Relaxed crystal structures

Tl2CoI4 (P21/m), relaxed in r2SCAN+U+rVV10:
{"group": "P2_1/m", "cell": {"a": 7.63, "b": 7.874, "c": 9.472, "beta": 108.18}, "sites": [["Tl", "2e", 0.2249, 0.25, 0.0511], ["Tl", "2e", 0.2576, 0.25, 0.5709], ["Co", "2e", 0.7865, 0.25, 0.2036], ["I", "2e", 0.5816, 0.25, 0.3776], ["I", "2e", 0.603, 0.25, 0.9208], ["I", "4f", 0.0137, 0.5054, 0.2672]]}

CoI2 (Pna21), relaxed in r2SCAN+U+rVV10:
{"group": "Pna2_1", "cell": {"a": 7.239, "b": 8.628, "c": 6.952}, "sites": [["Co", "4a", 0.0786, 0.1265, 0.375], ["I", "4a", 0.0772, 0.1272, -0.0012], ["I", "4a", 0.0826, 0.6241, 1.0031]]}

CoCrI4 (Pc), relaxed in r2SCAN+U+rVV10:
{"group": "Pc", "cell": {"a": 4.125, "b": 6.975, "c": 13.426, "beta": 88.22}, "sites": [["Cr", "2a", 0, 0.3325, 0], ["Co", "2a", 0.4999, 0.8326, 0.0004], ["I", "2a", -0.0122, 0.0049, 0.1161], ["I", "2a", 0.5336, 0.5107, 0.123], ["I", "2a", 0.0119, 0.6611, 0.8846], ["I", "2a", 0.4675, 0.1537, 0.8776]]}

Co3CrI8 (Cc), relaxed in r2SCAN+U+rVV10:
{"group": "Cc", "cell": {"a": 8.173, "b": 13.951, "c": 13.907, "beta": 105.87}, "sites": [["Cr", "4a", 0, 0.0422, 0], ["Co", "4a", 0.4998, 0.0423, -0.0001], ["Co", "4a", 0.2493, 0.2924, -0.0006], ["Co", "4a", 0.7499, 0.2921, -0.0001], ["I", "4a", 0.3241, 0.1321, 0.1217], ["I", "4a", 0.0569, 0.8787, 0.1173], ["I", "4a", 0.8091, 0.1251, 0.1174], ["I", "4a", 0.5531, 0.8752, 0.1162], ["I", "4a", 0.6754, 0.9533, 0.8779], ["I", "4a", 0.9426, 0.2054, 0.8827], ["I", "4a", 0.1908, 0.9591, 0.8827], ["I", "4a", 0.4461, 0.2094, 0.8835]]}

Co3CrI8 (C2/c), relaxed in r2SCAN+U+rVV10:
{"group": "C2/c", "cell": {"a": 13.893, "b": 8.169, "c": 14.145, "beta": 108.21}, "sites": [["Cr", "4c", 0.25, 0.25, 0], ["Co", "4a", 0, 0, 0], ["Co", "4b", 0, 0.5, 0], ["Co", "4d", 0.25, 0.25, 0.5], ["I", "8f", 0.3784, 0.5187, 0.1222], ["I", "8f", 0.1236, 0.2526, 0.1173], ["I", "8f", 0.3699, 0.0044, 0.117], ["I", "8f", 0.1192, 0.7495, 0.1168]]}

Co3CrI8 (C2/m), relaxed in r2SCAN+U+rVV10:
{"group": "C2/m", "cell": {"a": 14.242, "b": 8.016, "c": 8.113, "beta": 124.53}, "sites": [["Co", "2a", 0, 0, 0], ["Co", "4e", 0.25, 0.25, 0], ["Cr", "2b", 0, 0.5, 0], ["I", "4i", 0.2408, 0, 0.2327], ["I", "4i", 0.2412, 0, 0.7543], ["I", "8j", 0.0056, 0.2538, 0.7661]]}
